Relaxed structures from a DFT study of C on N's site at the intrinsic stacking fault on (111) in BN (F-43m)

They can include metastable forms and reference structures, such as a clean host or a free molecule. Learned potentials proposed many of the starting structures, and made any amorphous part.

A guest at one site (B132CN131, charge -1), relaxed in r2SCAN:
264
Lattice="7.6573 -4.4209 0 0 8.8419 0 0 0 22.9619" pbc="T T T"
N 3.829 -2.211 1.55
N 6.381 -2.211 1.551
N 0 0 1.551
N 2.552 0 1.551
N 5.105 -0.001 1.55
N 1.276 2.21 1.551
N 3.828 2.21 1.551
N 6.381 2.21 1.55
N 0 4.421 1.55
N 2.552 4.421 1.55
N 5.105 4.42 1.55
N 1.276 6.631 1.551
B 5.105 -2.948 2.068
B 1.276 -0.737 2.068
B 3.829 -0.737 2.068
B 6.381 -0.737 2.068
B 0 1.473 2.068
B 2.552 1.473 2.068
B 5.105 1.473 2.068
B 1.276 3.684 2.068
B 3.829 3.684 2.068
B 6.381 3.684 2.068
B 0 5.894 2.068
B 2.552 5.894 2.068
N 5.105 -2.948 3.634
N 1.276 -0.737 3.634
N 3.829 -0.737 3.634
N 6.381 -0.737 3.634
N 0 1.473 3.634
N 2.552 1.473 3.634
N 5.105 1.473 3.634
N 1.276 3.684 3.634
N 3.829 3.684 3.634
N 6.381 3.684 3.634
N 0 5.894 3.634
N 2.552 5.894 3.634
B 6.381 -3.685 4.154
B 2.552 -1.474 4.154
B 5.105 -1.474 4.154
B 1.276 0.736 4.154
B 3.829 0.736 4.154
B 6.381 0.736 4.154
B 0 2.947 4.154
B 2.552 2.947 4.154
B 5.105 2.947 4.154
B 1.276 5.157 4.154
B 3.829 5.157 4.154
B 0 7.368 4.154
N 6.381 -3.685 5.716
N 2.552 -1.474 5.716
N 5.105 -1.474 5.716
N 1.276 0.736 5.716
N 3.829 0.736 5.716
N 6.381 0.736 5.716
N 0 2.947 5.716
N 2.552 2.947 5.716
N 5.105 2.947 5.716
N 1.276 5.157 5.716
N 3.829 5.157 5.716
N 0 7.368 5.716
B 3.829 -2.211 6.238
B 6.381 -2.211 6.239
B 0 0 6.239
B 2.552 0 6.239
B 5.105 0 6.238
B 1.276 2.21 6.239
B 3.829 2.21 6.239
B 6.381 2.21 6.238
B 0 4.421 6.238
B 2.552 4.421 6.238
B 5.105 4.421 6.238
B 1.276 6.631 6.239
N 3.829 -2.211 7.797
N 6.381 -2.211 7.798
N 0 0 7.798
N 2.552 0 7.798
N 5.105 0 7.797
N 1.276 2.21 7.798
N 3.829 2.21 7.798
N 6.381 2.21 7.797
N 0 4.42 7.797
N 2.552 4.42 7.797
N 5.105 4.421 7.797
N 1.276 6.631 7.798
B 5.105 -2.948 8.322
B 1.276 -0.737 8.323
B 3.829 -0.737 8.322
B 6.381 -0.737 8.322
B 0 1.473 8.323
B 2.552 1.473 8.323
B 5.105 1.473 8.322
B 1.276 3.684 8.322
B 3.829 3.684 8.322
B 6.381 3.684 8.322
B 0 5.894 8.322
B 2.552 5.894 8.322
N 5.104 -2.948 9.878
N 1.276 -0.738 9.878
N 3.829 -0.737 9.877
N 6.381 -0.737 9.878
N 0 1.473 9.878
N 2.553 1.473 9.878
N 5.105 1.473 9.878
N 1.276 3.684 9.877
N 3.829 3.684 9.878
N 6.381 3.684 9.877
N 0 5.894 9.878
N 2.552 5.894 9.878
B 2.553 -1.474 10.41
B 5.105 -1.474 10.41
B 1.276 0.736 10.413
B 3.829 0.736 10.41
B 6.381 0.736 10.409
B 0 2.947 10.41
B 2.552 2.947 10.41
B 5.105 2.947 10.41
B 1.276 5.157 10.41
B 3.829 5.157 10.409
B 6.38 5.157 10.41
B -0.001 7.367 10.41
N 5.105 -1.474 11.976
N 1.276 0.736 11.975
N 3.831 0.736 11.973
N 6.381 0.736 11.975
N -0.001 2.949 11.973
N 2.553 2.949 11.973
N 5.105 2.947 11.976
N 7.656 2.945 11.973
N 1.276 5.157 11.976
N 3.829 5.157 11.975
N 6.379 5.157 11.973
N 2.554 7.366 11.973
B 5.104 -2.948 12.512
B 7.654 -2.946 12.513
B 3.828 -0.737 12.512
B 6.381 -0.737 12.512
B 2.556 1.475 12.513
B 5.105 1.473 12.512
B 1.276 3.682 12.512
B 3.829 3.684 12.512
B 6.382 3.684 12.512
B 0 5.894 12.512
B 2.553 5.894 12.512
B 1.276 8.101 12.513
N 5.101 -2.946 14.076
N 7.647 -2.942 14.062
N 3.827 -0.736 14.078
N 6.378 -0.735 14.076
N 2.563 1.479 14.062
N 5.108 1.475 14.076
N 1.276 3.682 14.078
N 3.832 3.686 14.076
N 6.383 3.685 14.078
N 0 5.89 14.076
N 2.553 5.89 14.076
N 1.276 8.092 14.062
B 6.385 -3.68 14.609
B 5.102 -1.472 14.606
B 7.656 -1.48 14.609
B 1.276 0.736 14.619
B 3.824 0.741 14.609
B 6.381 0.736 14.605
B 2.554 2.941 14.609
B 5.108 2.949 14.606
B 1.276 5.154 14.606
B 3.829 5.157 14.605
B 0.006 7.369 14.609
B 2.547 7.369 14.609
N 5.103 -1.473 16.164
N 7.647 -1.458 16.165
C 1.276 0.736 16.168
N 3.848 0.737 16.165
N 6.381 0.736 16.165
N 5.107 2.948 16.164
N 7.648 2.93 16.165
N 2.563 2.963 16.165
N 1.276 5.155 16.164
N 3.829 5.157 16.165
N 6.362 5.158 16.165
N 2.561 7.351 16.165
B 6.384 -2.212 16.679
B 0.01 0.005 16.681
B 2.543 0.005 16.681
B 5.105 0.003 16.68
B 7.655 -0.002 16.68
B 1.276 2.199 16.681
B 3.826 2.209 16.679
B 6.384 2.209 16.68
B 2.555 4.419 16.68
B 5.105 4.424 16.68
B 1.276 6.634 16.679
B 3.826 6.63 16.68
N 3.83 -2.212 18.254
N 6.381 -2.211 18.253
N 2.562 -0.006 18.271
N 5.106 -0.001 18.254
N 1.276 2.222 18.271
N 3.828 2.21 18.253
N 6.38 2.209 18.254
N 0 4.422 18.254
N 2.553 4.422 18.254
N 5.103 4.42 18.254
N 7.647 4.415 18.271
N 1.276 6.631 18.253
B 5.106 -2.948 18.766
B 1.276 -0.732 18.766
B 3.826 -0.736 18.772
B 6.382 -0.738 18.766
B 0.005 1.47 18.766
B 2.548 1.47 18.766
B 5.104 1.473 18.766
B 1.276 3.68 18.772
B 3.828 3.683 18.766
B 6.384 3.685 18.772
B 0 5.895 18.766
B 2.552 5.895 18.766
N 5.105 -2.948 20.341
N 7.656 -2.947 20.346
N 3.832 -0.739 20.347
N 6.382 -0.737 20.341
N 2.553 1.474 20.346
N 5.104 1.473 20.341
N 1.276 3.687 20.347
N 3.828 3.683 20.341
N 6.378 3.682 20.347
N 0 5.895 20.341
N 2.552 5.895 20.341
N 1.276 8.104 20.346
B 6.382 -3.685 20.856
B 2.552 -1.473 20.856
B 5.106 -1.474 20.856
B 1.276 0.736 20.856
B 3.828 0.736 20.856
B 6.381 0.736 20.854
B 0.001 2.947 20.856
B 2.552 2.947 20.856
B 5.104 2.946 20.856
B 1.276 5.158 20.856
B 3.829 5.157 20.854
B 0 7.368 20.856
N 6.381 -3.685 22.429
N 2.553 -1.474 22.429
N 5.106 -1.475 22.429
N 1.276 0.736 22.429
N 3.829 0.736 22.429
N 6.381 0.736 22.427
N 0 2.947 22.429
N 2.552 2.947 22.429
N 5.104 2.946 22.429
N 1.276 5.159 22.429
N 3.829 5.157 22.427
N 0 7.368 22.429
B 3.829 -2.211 22.943
B 6.381 -2.211 22.944
B 0 0 22.944
B 2.552 0 22.944
B 5.105 -0.001 22.943
B 1.276 2.21 22.944
B 3.828 2.21 22.944
B 6.381 2.21 22.943
B 0 4.421 22.943
B 2.552 4.421 22.943
B 5.105 4.42 22.943
B 1.276 6.631 22.944

A guest at one site (B132CN131, charge -1), relaxed in r2SCAN:
264
Lattice="7.6573 -4.4209 0 0 8.8419 0 0 0 22.9619" pbc="T T T"
N 3.829 -2.211 1.545
N 6.381 -2.21 1.543
N 5.106 0 1.545
N 3.828 2.211 1.543
N 6.38 2.21 1.545
N -0.001 4.423 1.545
N 2.553 4.423 1.545
N 5.103 4.421 1.545
N 1.276 6.632 1.543
N 2.562 -0.005 1.562
N 1.276 2.222 1.562
N 7.647 4.416 1.562
B 5.106 -2.947 2.057
B 1.276 -0.731 2.057
B 3.826 -0.735 2.062
B 6.382 -0.737 2.057
B 0.005 1.471 2.057
B 2.547 1.471 2.057
B 5.104 1.474 2.057
B 1.276 3.681 2.062
B 3.828 3.684 2.057
B 6.384 3.686 2.062
B 0 5.896 2.057
B 2.552 5.896 2.057
N 5.105 -2.947 3.632
N 7.656 -2.946 3.636
N 1.276 -0.737 3.636
N 3.832 -0.738 3.637
N 6.382 -0.737 3.632
N 2.553 1.475 3.636
N 5.104 1.474 3.632
N 1.276 3.688 3.637
N 3.828 3.684 3.632
N 6.378 3.683 3.637
N 0 5.896 3.632
N 2.552 5.896 3.632
B 6.382 -3.684 4.147
B 2.552 -1.473 4.147
B 5.105 -1.474 4.147
B 1.276 0.737 4.147
B 3.828 0.737 4.147
B 6.381 0.737 4.145
B 0 2.947 4.147
B 2.552 2.947 4.147
B 5.104 2.947 4.147
B 1.276 5.159 4.147
B 3.829 5.158 4.145
B 0 7.369 4.147
N 6.381 -3.684 5.72
N 2.553 -1.474 5.72
N 5.106 -1.474 5.719
N 1.276 0.737 5.72
N 3.829 0.737 5.72
N 6.381 0.737 5.718
N 0 2.948 5.72
N 2.552 2.948 5.72
N 5.104 2.947 5.719
N 1.276 5.159 5.719
N 3.829 5.158 5.718
N 0 7.368 5.72
B 3.829 -2.21 6.234
B 6.381 -2.21 6.235
B 0 0 6.234
B 2.552 0 6.234
B 5.105 0 6.234
B 1.276 2.211 6.234
B 3.828 2.211 6.235
B 6.381 2.211 6.234
B 0 4.422 6.234
B 2.552 4.422 6.234
B 5.105 4.421 6.234
B 1.276 6.632 6.235
N 3.829 -2.21 7.803
N 6.381 -2.21 7.803
N 0 0 7.803
N 2.552 0 7.803
N 5.105 0 7.803
N 1.276 2.211 7.803
N 3.828 2.211 7.803
N 6.381 2.211 7.803
N 0 4.421 7.803
N 2.552 4.421 7.803
N 5.105 4.421 7.803
N 1.276 6.632 7.803
B 5.105 -2.947 8.32
B 1.276 -0.736 8.321
B 3.829 -0.737 8.32
B 6.381 -0.737 8.32
B 0 1.474 8.321
B 2.552 1.474 8.321
B 5.105 1.474 8.32
B 1.276 3.685 8.32
B 3.828 3.684 8.32
B 6.381 3.684 8.32
B 0 5.895 8.32
B 2.552 5.895 8.32
N 5.105 -2.947 9.886
N 1.276 -0.736 9.886
N 3.829 -0.737 9.886
N 6.381 -0.737 9.886
N 0 1.474 9.886
N 2.552 1.474 9.886
N 5.105 1.474 9.886
N 1.276 3.684 9.886
N 3.829 3.684 9.886
N 6.381 3.684 9.886
N 0 5.895 9.886
N 2.552 5.895 9.886
B 6.381 -3.684 10.41
B 2.552 -1.473 10.41
B 5.105 -1.473 10.41
B 1.276 0.737 10.41
B 3.829 0.737 10.41
B 6.381 0.737 10.41
B 0 2.948 10.41
B 2.552 2.948 10.41
B 5.105 2.948 10.41
B 1.276 5.158 10.41
B 3.829 5.158 10.41
B 0 7.369 10.41
N 6.381 -3.684 11.984
N 2.552 -1.473 11.984
N 5.105 -1.473 11.984
N 1.276 0.737 11.984
N 3.829 0.737 11.984
N 6.381 0.737 11.984
N 0 2.948 11.984
N 2.552 2.948 11.984
N 5.105 2.948 11.984
N 1.276 5.158 11.984
N 3.829 5.158 11.984
N 0 7.368 11.984
B 5.105 -2.947 12.515
B 1.276 -0.737 12.515
B 3.828 -0.737 12.515
B 6.381 -0.737 12.515
B 0 1.474 12.515
B 2.552 1.474 12.515
B 5.105 1.474 12.515
B 1.276 3.684 12.515
B 3.829 3.684 12.515
B 6.381 3.684 12.515
B 0 5.895 12.515
B 2.552 5.895 12.515
N 5.105 -2.947 14.085
N 1.276 -0.737 14.085
N 3.828 -0.736 14.084
N 6.381 -0.736 14.085
N 0 1.474 14.085
N 2.552 1.474 14.085
N 5.105 1.474 14.085
N 1.276 3.684 14.084
N 3.829 3.684 14.085
N 6.381 3.685 14.084
N 0 5.895 14.085
N 2.552 5.895 14.085
B 6.381 -3.684 14.613
B 2.552 -1.473 14.613
B 5.104 -1.473 14.613
B 1.276 0.737 14.614
B 3.828 0.737 14.613
B 6.381 0.737 14.613
B 0 2.947 14.613
B 2.552 2.947 14.613
B 5.105 2.948 14.613
B 1.276 5.157 14.613
B 3.829 5.158 14.613
B 0 7.368 14.613
N 6.381 -3.683 16.167
N 2.552 -1.474 16.167
N 5.104 -1.473 16.167
N 1.276 0.737 16.168
N 3.829 0.737 16.167
N 6.381 0.737 16.168
N -0.001 2.948 16.167
N 2.553 2.948 16.167
N 5.106 2.948 16.167
N 1.276 5.157 16.167
N 3.829 5.158 16.168
N 0 7.368 16.167
B 3.828 -2.21 16.695
B 6.379 -2.209 16.694
B 0 0 16.697
B 2.552 0 16.697
B 5.104 0.001 16.695
B 1.276 2.211 16.697
B 3.83 2.212 16.694
B 6.382 2.211 16.695
B 0 4.42 16.695
B 2.552 4.42 16.695
B 5.106 4.422 16.695
B 1.276 6.63 16.694
N 7.656 -4.421 18.248
N 3.827 -2.21 18.249
N 6.377 -2.208 18.245
N 2.553 0 18.248
N 5.104 0.001 18.249
N 1.276 2.212 18.248
N 3.832 2.213 18.245
N 6.382 2.211 18.249
N -0.001 4.42 18.249
N 2.553 4.42 18.249
N 5.106 4.422 18.249
N 1.276 6.627 18.245
B 5.104 -2.945 18.777
B 7.653 -2.945 18.779
B 3.826 -0.735 18.779
B 6.379 -0.737 18.777
B 2.556 1.476 18.779
B 5.106 1.476 18.777
B 1.276 3.681 18.779
B 3.831 3.685 18.777
B 6.384 3.686 18.779
B 0.001 5.893 18.777
B 2.551 5.893 18.777
B 1.276 8.101 18.779
N 5.101 -2.945 20.331
N 7.646 -2.941 20.317
N 3.827 -0.735 20.333
N 6.377 -0.735 20.331
N 2.563 1.48 20.317
N 5.108 1.476 20.331
N 1.276 3.682 20.333
N 3.832 3.686 20.331
N 6.383 3.686 20.333
N 0 5.891 20.331
N 2.552 5.891 20.331
N 1.276 8.093 20.317
B 6.385 -3.679 20.861
B 5.101 -1.471 20.857
B 7.655 -1.479 20.861
B 1.276 0.737 20.869
B 3.825 0.742 20.861
B 6.381 0.737 20.856
B 2.554 2.942 20.861
B 5.108 2.95 20.857
B 1.276 5.154 20.857
B 3.829 5.158 20.856
B 0.006 7.37 20.861
B 2.546 7.37 20.861
N 5.103 -1.472 22.417
N 7.647 -1.457 22.418
C 1.276 0.737 22.419
N 3.848 0.738 22.418
N 6.381 0.737 22.418
N 5.107 2.949 22.417
N 7.648 2.93 22.418
N 2.563 2.964 22.418
N 1.276 5.155 22.417
N 3.829 5.158 22.418
N 6.362 5.159 22.418
N 2.561 7.351 22.418
B 6.383 -2.212 22.932
B 0.01 0.006 22.933
B 2.543 0.006 22.933
B 5.104 0.004 22.933
B 7.654 -0.002 22.933
B 1.276 2.199 22.933
B 3.826 2.209 22.932
B 6.384 2.209 22.933
B 2.555 4.419 22.933
B 5.105 4.425 22.933
B 1.276 6.635 22.932
B 3.825 6.63 22.933

A guest at one site (B132CN131, charge -1), relaxed in r2SCAN:
264
Lattice="7.6573 -4.4209 0 0 8.8419 0 0 0 22.9619" pbc="T T T"
N 3.827 -2.209 1.539
N 6.371 -2.194 1.54
C 0.001 0 1.541
N 2.573 0.001 1.54
N 5.106 0 1.54
N 1.287 2.226 1.54
N 3.832 2.211 1.539
N 6.373 2.193 1.54
N 0.001 4.418 1.539
N 2.553 4.421 1.54
N 5.086 4.422 1.54
N 1.286 6.614 1.54
B 5.108 -2.949 2.054
B 1.267 -0.731 2.055
B 3.829 -0.734 2.055
B 6.379 -0.739 2.055
B 0.001 1.462 2.055
B 2.551 1.472 2.054
B 5.109 1.472 2.055
B 1.28 3.682 2.055
B 3.83 3.687 2.055
B 6.392 3.689 2.055
B 0.001 5.897 2.054
B 2.55 5.893 2.055
N 5.106 -2.948 3.627
N 1.287 -0.743 3.645
N 3.831 -0.737 3.629
N 6.381 -0.736 3.629
N 0.001 1.485 3.645
N 2.553 1.473 3.627
N 5.105 1.472 3.629
N 1.277 3.685 3.629
N 3.828 3.683 3.629
N 6.372 3.678 3.645
N 0.001 5.894 3.627
N 2.554 5.893 3.629
B 6.387 -3.687 4.141
B 2.55 -1.472 4.146
B 5.106 -1.475 4.141
B 1.272 0.734 4.141
B 3.828 0.736 4.141
B 6.382 0.737 4.141
B 0.001 2.944 4.146
B 2.553 2.946 4.141
B 5.108 2.949 4.146
B 1.277 5.158 4.141
B 3.83 5.157 4.141
B 0.001 7.374 4.141
N 6.381 -3.684 5.72
N 2.556 -1.476 5.721
N 5.106 -1.474 5.716
N 1.278 0.737 5.72
N 3.829 0.736 5.716
N 6.382 0.737 5.716
N 2.553 2.947 5.716
N 5.102 2.945 5.721
N 0.001 2.951 5.721
N 1.277 5.158 5.716
N 3.83 5.157 5.716
N 0.001 7.367 5.72
B 3.83 -2.211 6.231
B 6.382 -2.211 6.231
B 0.001 0 6.231
B 2.553 -0.001 6.231
B 5.106 0 6.229
B 1.276 2.21 6.231
B 3.829 2.21 6.231
B 6.382 2.211 6.231
B 0.001 4.421 6.231
B 2.553 4.421 6.229
B 5.106 4.42 6.231
B 1.277 6.632 6.231
N 3.83 -2.211 7.803
N 6.382 -2.21 7.803
N 0.001 0 7.804
N 2.554 0 7.803
N 5.106 0 7.802
N 1.277 2.211 7.803
N 3.828 2.21 7.803
N 6.381 2.21 7.803
N 0.001 4.422 7.803
N 2.553 4.421 7.802
N 5.105 4.421 7.803
N 1.277 6.631 7.803
B 5.106 -2.948 8.318
B 1.277 -0.737 8.318
B 3.83 -0.737 8.317
B 6.382 -0.737 8.317
B 0.001 1.473 8.318
B 2.553 1.473 8.318
B 5.105 1.473 8.317
B 1.277 3.684 8.317
B 3.829 3.684 8.317
B 6.382 3.684 8.318
B 0.001 5.895 8.318
B 2.553 5.894 8.317
N 5.106 -2.948 9.887
N 1.277 -0.737 9.887
N 3.83 -0.737 9.886
N 6.382 -0.737 9.886
N 0.001 1.473 9.887
N 2.553 1.473 9.887
N 5.105 1.473 9.886
N 1.277 3.684 9.886
N 3.829 3.684 9.886
N 6.382 3.684 9.887
N 0.001 5.894 9.887
N 2.553 5.894 9.886
B 6.382 -3.684 10.408
B 2.553 -1.474 10.408
B 5.106 -1.474 10.408
B 1.277 0.737 10.408
B 3.829 0.736 10.408
B 6.382 0.737 10.408
B 0.001 2.947 10.408
B 2.553 2.947 10.408
B 5.105 2.947 10.408
B 1.277 5.158 10.408
B 3.829 5.157 10.408
B 0.001 7.368 10.408
N 6.382 -3.684 11.986
N 2.553 -1.474 11.986
N 5.106 -1.474 11.986
N 1.277 0.737 11.986
N 3.829 0.736 11.986
N 6.382 0.737 11.986
N 0.001 2.947 11.986
N 2.553 2.947 11.986
N 5.105 2.947 11.986
N 1.277 5.157 11.986
N 3.829 5.157 11.986
N 0.001 7.368 11.986
B 5.106 -2.948 12.514
B 1.277 -0.737 12.514
B 3.829 -0.737 12.514
B 6.382 -0.737 12.514
B 0.001 1.473 12.514
B 2.553 1.473 12.514
B 5.106 1.473 12.514
B 1.277 3.684 12.514
B 3.829 3.684 12.514
B 6.382 3.684 12.514
B 0.001 5.894 12.514
B 2.553 5.894 12.514
N 5.106 -2.948 14.087
N 1.277 -0.737 14.087
N 3.829 -0.737 14.087
N 6.382 -0.737 14.087
N 0.001 1.473 14.087
N 2.553 1.473 14.087
N 5.106 1.473 14.087
N 1.277 3.684 14.087
N 3.829 3.684 14.087
N 6.382 3.684 14.087
N 0.001 5.894 14.087
N 2.553 5.894 14.087
B 6.382 -3.684 14.613
B 2.553 -1.474 14.613
B 5.105 -1.474 14.613
B 1.277 0.736 14.613
B 3.829 0.737 14.613
B 6.382 0.736 14.613
B 0.001 2.947 14.613
B 2.553 2.947 14.613
B 5.106 2.947 14.613
B 1.277 5.157 14.613
B 3.829 5.157 14.613
B 0.001 7.368 14.613
N 6.382 -3.684 16.171
N 2.553 -1.474 16.17
N 5.105 -1.474 16.171
N 1.277 0.736 16.171
N 3.829 0.737 16.171
N 6.382 0.736 16.171
N 0.001 2.947 16.17
N 2.553 2.947 16.171
N 5.106 2.947 16.17
N 1.277 5.157 16.171
N 3.829 5.158 16.171
N 0.001 7.368 16.171
B 3.829 -2.21 16.696
B 6.382 -2.211 16.696
B 0.001 0 16.697
B 2.553 0 16.696
B 5.106 0 16.696
B 1.277 2.21 16.696
B 3.83 2.21 16.696
B 6.382 2.21 16.696
B 0.001 4.42 16.696
B 2.553 4.421 16.696
B 5.106 4.421 16.696
B 1.277 6.631 16.696
N 3.828 -2.21 18.251
N 6.381 -2.211 18.252
N 0.001 0 18.252
N 2.553 0 18.252
N 5.106 0 18.252
N 1.277 2.21 18.252
N 3.831 2.211 18.251
N 6.382 2.21 18.252
N 0.001 4.419 18.251
N 2.553 4.421 18.252
N 5.105 4.421 18.252
N 1.277 6.631 18.252
B 5.104 -2.947 18.778
B 1.277 -0.737 18.781
B 3.829 -0.737 18.779
B 6.382 -0.738 18.779
B 0.001 1.473 18.781
B 2.555 1.474 18.778
B 5.106 1.474 18.779
B 1.277 3.683 18.779
B 3.83 3.684 18.779
B 6.382 3.684 18.781
B 0.001 5.892 18.778
B 2.552 5.895 18.779
N 5.102 -2.945 20.329
N 1.278 -0.738 20.332
N 3.828 -0.736 20.333
N 6.381 -0.739 20.333
N 0.001 1.474 20.332
N 2.557 1.476 20.329
N 5.107 1.474 20.333
N 1.277 3.682 20.333
N 3.83 3.685 20.333
N 6.381 3.683 20.332
N 0.001 5.89 20.329
N 2.552 5.894 20.333
B 6.378 -3.682 20.863
B 2.551 -1.472 20.863
B 5.104 -1.474 20.861
B 1.281 0.739 20.863
B 3.83 0.738 20.861
B 6.383 0.735 20.861
B 0.001 2.944 20.863
B 2.555 2.947 20.861
B 5.108 2.948 20.863
B 1.276 5.156 20.861
B 3.828 5.159 20.861
B 0.001 7.363 20.863
N 6.371 -3.678 22.401
N 2.551 -1.473 22.417
N 5.102 -1.472 22.415
N 1.288 0.743 22.401
N 3.833 0.739 22.415
N 6.382 0.732 22.415
N 0.001 2.945 22.417
N 2.557 2.949 22.415
N 5.107 2.948 22.417
N 1.277 5.153 22.415
N 3.826 5.16 22.415
N 0.001 7.355 22.401
B 3.826 -2.209 22.941
B 6.38 -2.216 22.945
B 2.549 0.004 22.945
B 5.106 0 22.94
B 1.279 2.204 22.945
B 3.833 2.212 22.941
B 6.388 2.211 22.945
B 0.001 4.417 22.941
B 2.553 4.421 22.94
B 5.109 4.425 22.945
B 1.271 6.632 22.945
B 0.001 0 22.953
